Relaxed structures from a DFT study of atomic Co adsorbed on Co(0001)

They can include metastable forms and reference structures, such as a clean host or a free molecule. Learned potentials proposed many of the starting structures, and made any amorphous part.

A slab (Co65, net moment 106 μB), relaxed in rev-vdW-DF2 with the first 32 atoms held:
65
Lattice="9.913 0 0 -4.9565 8.5849 0 0 0 20" pbc="T T F"
Co 0 1.431 6
Co 2.478 1.431 6
Co 4.957 1.431 6
Co 7.435 1.431 6
Co -1.239 3.577 6
Co 1.239 3.577 6
Co 3.717 3.577 6
Co 6.196 3.577 6
Co -2.478 5.723 6
Co 0 5.723 6
Co 2.478 5.723 6
Co 4.957 5.723 6
Co -3.717 7.87 6
Co -1.239 7.87 6
Co 1.239 7.87 6
Co 3.717 7.87 6
Co 1.239 0.715 8.001
Co 3.717 0.715 8.001
Co 6.196 0.715 8.001
Co 8.674 0.715 8.001
Co 0 2.862 8.001
Co 2.478 2.862 8.001
Co 4.957 2.862 8.001
Co 7.435 2.862 8.001
Co -1.239 5.008 8.001
Co 1.239 5.008 8.001
Co 3.717 5.008 8.001
Co 6.196 5.008 8.001
Co -2.478 7.154 8.001
Co 0 7.154 8.001
Co 2.478 7.154 8.001
Co 4.957 7.154 8.001
Co 0.007 1.426 10.038
Co 2.485 1.434 10.032
Co 7.443 1.433 10.032
Co -1.233 3.573 10.049
Co 1.246 3.573 10.049
Co 3.717 3.57 10.032
Co 6.209 3.57 10.032
Co -2.472 5.72 10.039
Co 0.007 5.72 10.049
Co 2.486 5.72 10.038
Co 4.964 5.717 10.035
Co -3.708 7.867 10.035
Co -1.226 7.862 10.033
Co 1.241 7.861 10.032
Co 3.722 7.867 10.035
Co 4.963 1.427 10.05
Co 1.237 0.711 11.977
Co 3.67 0.683 12.005
Co 6.249 0.684 12.006
Co 8.683 0.71 11.977
Co 0.004 2.856 11.985
Co 2.487 2.856 12.006
Co 4.961 2.918 12.005
Co 7.434 2.857 12.005
Co -1.239 5.008 11.985
Co 1.246 5.007 11.984
Co 3.72 5.012 11.977
Co 6.2 5.012 11.978
Co -2.48 7.148 11.978
Co 2.488 7.149 11.977
Co 0.004 7.157 12.006
Co 4.96 7.152 11.974
Co 4.958 1.43 13.681

A slab (Co65, net moment 106 μB), relaxed in rev-vdW-DF2 with the first 32 atoms held:
65
Lattice="9.913 0 0 -4.9565 8.5849 0 0 0 20" pbc="T T F"
Co 0 1.431 6
Co 2.478 1.431 6
Co 4.957 1.431 6
Co 7.435 1.431 6
Co -1.239 3.577 6
Co 1.239 3.577 6
Co 3.717 3.577 6
Co 6.196 3.577 6
Co -2.478 5.723 6
Co 0 5.723 6
Co 2.478 5.723 6
Co 4.957 5.723 6
Co -3.717 7.87 6
Co -1.239 7.87 6
Co 1.239 7.87 6
Co 3.717 7.87 6
Co 1.239 0.715 8.001
Co 3.717 0.715 8.001
Co 6.196 0.715 8.001
Co 8.674 0.715 8.001
Co 0 2.862 8.001
Co 2.478 2.862 8.001
Co 4.957 2.862 8.001
Co 7.435 2.862 8.001
Co -1.239 5.008 8.001
Co 1.239 5.008 8.001
Co 3.717 5.008 8.001
Co 6.196 5.008 8.001
Co -2.478 7.154 8.001
Co 0 7.154 8.001
Co 2.478 7.154 8.001
Co 4.957 7.154 8.001
Co 0.002 1.433 10.039
Co 2.481 1.433 10.05
Co 4.96 1.433 10.039
Co 7.438 1.43 10.036
Co -1.234 3.58 10.036
Co 1.248 3.575 10.033
Co 3.715 3.574 10.033
Co 6.197 3.58 10.035
Co -2.475 5.723 10.039
Co 0.002 5.732 10.033
Co 4.96 5.731 10.033
Co -3.715 7.871 10.05
Co -1.236 7.871 10.05
Co 1.235 7.868 10.033
Co 3.727 7.868 10.033
Co 2.481 5.725 10.051
Co 1.238 0.718 11.986
Co 3.722 0.718 11.985
Co 6.197 0.723 11.978
Co 8.676 0.723 11.978
Co -0.004 2.859 11.978
Co 2.48 2.868 12.006
Co 4.964 2.859 11.978
Co 7.436 2.862 11.974
Co -1.243 5.006 11.978
Co 1.19 4.98 12.006
Co 3.769 4.98 12.006
Co 6.203 5.005 11.978
Co -2.477 7.151 11.985
Co 0.006 7.152 12.006
Co 2.48 7.213 12.007
Co 4.954 7.152 12.006
Co 2.479 5.722 13.684

A slab (Co65, net moment 106 μB), relaxed in rev-vdW-DF2 with the first 32 atoms held:
65
Lattice="9.913 0 0 -4.9565 8.5849 0 0 0 20" pbc="T T F"
Co 0 1.431 6
Co 2.478 1.431 6
Co 4.957 1.431 6
Co 7.435 1.431 6
Co -1.239 3.577 6
Co 1.239 3.577 6
Co 3.717 3.577 6
Co 6.196 3.577 6
Co -2.478 5.723 6
Co 0 5.723 6
Co 2.478 5.723 6
Co 4.957 5.723 6
Co -3.717 7.87 6
Co -1.239 7.87 6
Co 1.239 7.87 6
Co 3.717 7.87 6
Co 1.239 0.715 8.001
Co 3.717 0.715 8.001
Co 6.196 0.715 8.001
Co 8.674 0.715 8.001
Co 0 2.862 8.001
Co 2.478 2.862 8.001
Co 4.957 2.862 8.001
Co 7.435 2.862 8.001
Co -1.239 5.008 8.001
Co 1.239 5.008 8.001
Co 3.717 5.008 8.001
Co 6.196 5.008 8.001
Co -2.478 7.154 8.001
Co 0 7.154 8.001
Co 2.478 7.154 8.001
Co 4.957 7.154 8.001
Co 0.002 1.43 10.017
Co 2.485 1.427 10.043
Co 4.969 1.429 10.017
Co 7.442 1.426 10.04
Co -1.231 3.573 10.04
Co 1.249 3.571 10.044
Co 3.722 3.571 10.045
Co 6.201 3.574 10.041
Co -2.47 5.714 10.017
Co 0.007 5.722 10.044
Co 2.486 5.719 10.04
Co 4.964 5.722 10.044
Co -3.711 7.865 10.043
Co -1.231 7.865 10.044
Co 1.244 7.864 10.044
Co 3.727 7.864 10.044
Co 1.204 0.735 12.009
Co 3.761 0.737 12.009
Co 6.203 0.712 11.98
Co 8.675 0.712 11.979
Co 0.004 2.862 11.979
Co 2.482 2.855 12.005
Co 4.961 2.861 11.98
Co 7.439 2.859 11.978
Co -1.233 5.003 11.98
Co 1.242 5.004 11.98
Co 3.723 5.004 11.979
Co 6.198 5.004 11.98
Co -2.476 7.106 12.01
Co 0.001 7.153 12.005
Co 2.482 7.153 11.98
Co 4.964 7.154 12.005
Co 2.482 0.002 13.715

A slab (Co65, net moment 106 μB), relaxed in rev-vdW-DF2 with the first 32 atoms held:
65
Lattice="9.913 0 0 -4.9565 8.5849 0 0 0 20" pbc="T T F"
Co 0 1.431 6
Co 2.478 1.431 6
Co 4.957 1.431 6
Co 7.435 1.431 6
Co -1.239 3.577 6
Co 1.239 3.577 6
Co 3.717 3.577 6
Co 6.196 3.577 6
Co -2.478 5.723 6
Co 0 5.723 6
Co 2.478 5.723 6
Co 4.957 5.723 6
Co -3.717 7.87 6
Co -1.239 7.87 6
Co 1.239 7.87 6
Co 3.717 7.87 6
Co 1.239 0.715 8.001
Co 3.717 0.715 8.001
Co 6.196 0.715 8.001
Co 8.674 0.715 8.001
Co 0 2.862 8.001
Co 2.478 2.862 8.001
Co 4.957 2.862 8.001
Co 7.435 2.862 8.001
Co -1.239 5.008 8.001
Co 1.239 5.008 8.001
Co 3.717 5.008 8.001
Co 6.196 5.008 8.001
Co -2.478 7.154 8.001
Co 0 7.154 8.001
Co 2.478 7.154 8.001
Co 4.957 7.154 8.001
Co 0.007 1.426 10.04
Co 2.48 1.43 10.017
Co 4.963 1.428 10.044
Co 7.447 1.429 10.018
Co -1.234 3.574 10.041
Co 1.246 3.573 10.04
Co 3.726 3.572 10.043
Co 6.2 3.572 10.044
Co -2.471 5.723 10.044
Co 0.007 5.714 10.017
Co 2.484 5.723 10.043
Co 4.963 5.719 10.041
Co -3.708 7.864 10.044
Co -1.233 7.866 10.043
Co 1.246 7.866 10.045
Co 3.721 7.864 10.043
Co 1.24 0.712 11.979
Co 3.682 0.736 12.008
Co 6.238 0.738 12.01
Co 8.68 0.712 11.98
Co 0.003 2.859 11.978
Co 2.482 2.862 11.98
Co 4.96 2.857 12.005
Co 7.439 2.862 11.981
Co -1.237 5.004 11.98
Co 1.245 5.003 11.98
Co 3.72 5.005 11.98
Co 6.201 5.005 11.98
Co 0.002 7.105 12.008
Co -2.472 7.154 12.005
Co 2.479 7.154 12.005
Co 4.96 7.154 11.98
Co 0.002 8.582 13.716
